Relaxed point defects in ZnMoN2 (P63/mmc)

Each is one defect in a periodic cell, named by the atoms that it adds and removes. Nearby atoms may have rearranged, and its site needn't be the most stable one. Unless it was free, the lattice is the bulk crystal's, which may come from another functional.

One N vacancy (Mo24N47Zn24, charge +1), loosely relaxed in r2SCAN:
95
Lattice="8.7145 5.0313 0 0 10.0626 0 0 0 10.6942" pbc="T T T"
Zn 0.002 0.051 0.04
Zn 1.405 2.494 0.042
Zn 7.299 7.524 0.041
N 2.883 1.678 1.378
N 1.436 4.181 1.377
N 4.345 4.192 1.38
N 7.267 4.215 1.374
N 2.903 6.714 1.381
N 5.826 6.72 1.381
N 1.441 9.246 1.379
N 4.357 9.226 1.382
N 7.265 9.208 1.383
N 5.803 11.744 1.38
N 8.711 11.75 1.379
Mo 2.891 3.351 2.673
Mo 5.807 3.358 2.666
Mo 1.451 5.875 2.668
Mo 4.354 5.866 2.666
Mo 7.246 5.868 2.651
Mo 2.902 8.388 2.67
Mo 5.81 8.388 2.673
Mo 8.708 8.393 2.652
Mo 1.455 10.902 2.652
Mo 4.356 10.903 2.67
Mo 7.259 10.912 2.666
Mo 8.708 13.43 2.67
N 8.71 6.709 3.921
N 2.89 1.672 3.96
N 1.438 4.187 3.958
N 4.355 4.192 3.954
N 7.262 4.21 3.959
N 0.001 6.713 3.954
N 2.904 6.705 3.958
N 5.822 6.7 3.957
N 1.449 9.242 3.958
N 4.358 9.224 3.958
N 7.278 9.221 3.956
N 5.81 11.748 3.959
Zn 1.441 2.513 5.345
Zn 8.71 5.042 5.346
Zn 7.265 7.546 5.347
Zn 4.353 2.518 5.354
Zn -0.001 5.035 5.36
Zn 2.903 5.031 5.352
Zn 5.806 5.031 5.36
Zn 1.45 7.549 5.351
Zn 4.356 7.549 5.355
Zn 2.904 10.063 5.361
Zn 5.808 10.064 5.353
Zn 7.261 12.579 5.352
N 1.447 0.841 6.731
N 2.901 3.356 6.733
N 5.807 3.356 6.732
N 1.449 5.871 6.732
N 4.356 5.873 6.734
N 7.257 5.871 6.733
N 2.9 8.388 6.731
N 5.806 8.387 6.735
N 8.71 8.385 6.732
N 4.353 10.901 6.731
N 7.257 10.898 6.733
N 8.711 13.415 6.732
Mo 2.901 1.68 8.024
Mo 1.449 4.191 8.026
Mo 4.354 4.191 8.023
Mo 7.265 4.194 8.025
Mo 2.904 6.711 8.021
Mo 5.811 6.714 8.028
Mo 8.712 6.708 8.019
Mo 1.446 9.227 8.024
Mo 4.355 9.223 8.023
Mo 7.261 9.219 8.029
Mo 5.806 11.741 8.021
Mo 8.711 11.739 8.022
N 1.438 0.847 9.322
N 2.897 3.351 9.314
N 1.454 5.871 9.31
N 4.354 5.872 9.311
N 7.272 5.877 9.323
N 0 8.391 9.315
N 2.901 8.386 9.311
N 5.81 8.386 9.319
N 8.714 8.37 9.323
N 4.356 10.902 9.311
N 7.259 10.901 9.312
N 5.81 13.415 9.31
Zn 4.338 2.505 10.683
Zn 2.897 5.027 10.683
Zn 5.784 5.012 10.671
Zn 4.363 7.544 10.686
Zn 1.448 7.551 10.685
Zn 2.916 10.042 10.672
Zn 5.806 10.059 10.688
Zn 8.708 10.092 10.672
Zn 7.259 12.587 10.682

One N vacancy (Mo24N47Zn24, charge -2, atomic moments summing to 0.9 μB), loosely relaxed in r2SCAN:
95
Lattice="8.7145 5.0313 0 0 10.0626 0 0 0 10.6942" pbc="T T T"
Zn 0.014 0.192 0.248
Zn 7.4 7.462 0.238
Zn 1.289 2.398 0.251
N 1.439 4.222 1.353
N 4.348 4.204 1.379
N 7.228 4.188 1.354
N 2.889 6.708 1.385
N 5.737 6.728 1.357
N 1.488 9.184 1.357
N 4.341 9.235 1.394
N 7.211 9.273 1.358
N 2.961 11.731 1.356
N 8.702 11.742 1.379
N 5.803 11.753 1.384
Mo 7.211 5.893 2.623
Mo 8.672 8.415 2.624
Mo 1.49 10.884 2.633
Mo 2.899 3.347 2.661
Mo 5.805 3.364 2.67
Mo 1.443 5.869 2.67
Mo 4.34 5.875 2.673
Mo 0.003 8.395 2.661
Mo 2.899 8.377 2.684
Mo 5.783 8.399 2.674
Mo 4.363 10.913 2.684
Mo 7.248 10.914 2.673
N 8.706 6.714 3.876
N 2.916 1.705 3.969
N 1.462 4.186 3.965
N 4.351 4.192 3.956
N 2.893 6.699 3.97
N 5.789 6.723 3.974
N 1.435 9.201 3.969
N 4.346 9.231 3.981
N 7.239 9.236 3.973
N 8.711 11.747 3.955
N 5.812 11.756 3.97
N 7.273 14.251 3.964
Zn 1.43 2.511 5.302
Zn 4.352 2.521 5.34
Zn -0.001 5.016 5.324
Zn 2.898 5.023 5.336
Zn 5.823 5.039 5.324
Zn 8.709 5.053 5.3
Zn 1.446 7.55 5.34
Zn 4.357 7.548 5.344
Zn 7.273 7.541 5.311
Zn 2.885 10.074 5.325
Zn 5.809 10.064 5.344
Zn 7.267 12.589 5.336
N 1.447 0.84 6.728
N 0.002 3.344 6.733
N 2.902 3.35 6.728
N 5.814 3.357 6.722
N 1.451 5.863 6.723
N 4.364 5.868 6.723
N 7.273 5.871 6.733
N 0.003 8.389 6.729
N 2.906 8.384 6.722
N 5.82 8.38 6.731
N 4.359 10.901 6.722
N 7.268 10.895 6.723
Mo 0.006 1.675 8.035
Mo 2.903 1.676 8.023
Mo 1.457 4.181 8.028
Mo 4.357 4.188 8.012
Mo 0.004 6.712 8.013
Mo 2.907 6.705 8.01
Mo 5.822 6.71 8.028
Mo 1.453 9.224 8.023
Mo 4.363 9.221 8.01
Mo 7.266 9.213 8.029
Mo 5.816 11.738 8.011
Mo 7.274 14.255 8.027
N 0.006 3.342 9.327
N 2.909 3.349 9.302
N 1.457 5.876 9.302
N 4.352 5.859 9.3
N 7.274 5.869 9.325
N 0.007 8.385 9.304
N 2.92 8.376 9.299
N 5.814 8.382 9.306
N 1.456 10.898 9.318
N 4.372 10.893 9.298
N 7.269 10.911 9.302
N 5.806 13.409 9.302
Zn 4.321 2.51 10.678
Zn 2.871 4.996 10.684
Zn 5.792 5.031 10.673
Zn 1.439 7.578 10.68
Zn 4.375 7.55 10.683
Zn 5.814 10.043 10.684
Zn 2.908 10.059 10.676
Zn 8.704 10.073 10.674
Zn 7.273 12.621 10.684

Zn in place of one Mo atom (Mo23N48Zn25, charge -3, atomic moments summing to 0.9 μB), loosely relaxed in r2SCAN:
96
Lattice="8.7145 5.0313 0 0 10.0626 0 0 0 10.6942" pbc="T T T"
N 2.905 1.69 1.387
N 1.468 4.187 1.384
N 4.371 4.202 1.375
N 0 6.693 1.375
N 2.906 6.708 1.38
N 5.811 6.727 1.383
N 8.713 6.709 1.389
N 1.442 9.219 1.387
N 4.343 9.233 1.378
N 7.248 9.216 1.384
N 5.811 11.742 1.38
N 7.275 14.246 1.385
Mo 1.446 0.843 2.672
Mo 0.003 3.352 2.671
Mo 2.91 3.355 2.671
Mo 1.455 5.865 2.671
Mo 4.365 5.878 2.67
Mo 7.264 5.869 2.671
Mo 0.003 8.382 2.671
Mo 2.897 8.383 2.672
Mo 5.803 8.39 2.672
Mo 4.356 10.91 2.672
Mo 7.257 10.893 2.67
Mo 5.815 13.419 2.671
N 2.906 1.693 3.958
N 1.469 4.188 3.957
N 4.371 4.201 3.967
N 0.001 6.693 3.966
N 2.908 6.706 3.961
N 5.811 6.723 3.957
N 8.713 6.709 3.954
N 1.44 9.217 3.958
N 4.343 9.233 3.968
N 7.251 9.217 3.956
N 5.813 11.74 3.962
N 7.277 14.245 3.957
Zn 0.004 0.045 5.448
Zn 1.412 2.484 5.446
Zn 4.341 2.506 5.356
Zn 0.001 5.023 5.354
Zn 2.89 5.019 5.357
Zn 5.816 5.034 5.356
Zn 4.376 7.536 5.357
Zn 7.311 7.518 5.447
Zn 1.453 7.563 5.355
Zn 2.905 10.061 5.358
Zn 5.828 10.052 5.357
Zn 7.264 12.594 5.357
N 0.003 3.443 6.674
N 2.911 3.355 6.729
N 7.187 5.822 6.676
N 1.463 5.893 6.725
N 4.331 5.865 6.726
N 0.003 8.378 6.729
N 2.924 8.361 6.725
N 5.807 8.388 6.728
N 1.538 10.851 6.669
N 4.389 10.896 6.726
N 7.252 10.927 6.726
N 5.795 13.396 6.725
Zn 0.01 1.673 8.02
Mo 1.462 4.212 8.02
Mo 4.353 4.189 8.019
Mo 0 6.714 8.019
Mo 2.907 6.706 8.018
Mo 5.791 6.701 8.018
Mo 1.471 9.206 8.019
Mo 4.365 9.219 8.017
Mo 7.26 9.245 8.017
Mo 2.929 11.732 8.019
Mo 5.814 11.74 8.019
Mo 7.25 14.236 8.02
N 2.911 3.352 9.308
N 1.466 5.893 9.311
N 4.334 5.863 9.311
N 0.006 8.38 9.309
N 2.927 8.359 9.312
N 5.806 8.389 9.307
N 4.391 10.895 9.311
N 7.256 10.924 9.312
N 5.796 13.393 9.312
N 0.004 3.444 9.364
N 7.186 5.821 9.363
N 1.536 10.853 9.366
Zn 0.002 0.052 10.593
Zn 1.407 2.49 10.594
Zn 7.301 7.523 10.587
Zn 4.339 2.507 10.681
Zn 2.888 5.02 10.679
Zn 5.815 5.035 10.682
Zn 4.374 7.537 10.679
Zn 1.452 7.566 10.681
Zn 2.903 10.064 10.679
Zn 5.826 10.054 10.68
Zn 8.713 10.057 10.681
Zn 7.264 12.599 10.679
